Relaxed structures from a DFT study of the gas-phase ligand exchange WCl5 + SiH2I2 → WCl4I + SiH2ClI

They can include metastable forms and fragments. Learned potentials proposed many of the starting structures.

The reactants' complex (5 Cl, 2 H, 2 I, 1 Si and 1 W atoms, doublet), relaxed in ωB97X-D3(BJ):
11
pbc="F F F"
W 0.607 1.558 0.479
Cl -0.123 1.032 -1.679
Cl 2.316 0.084 0.207
Cl 1.654 3.407 -0.242
Cl -1.43 2.453 0.906
Cl 1.239 1.909 2.667
I -1.329 -4.282 -0.185
Si -0.816 -1.996 -0.733
H -1.92 -1.425 -1.517
H 0.523 -1.909 -1.331
I -0.721 -0.831 1.428
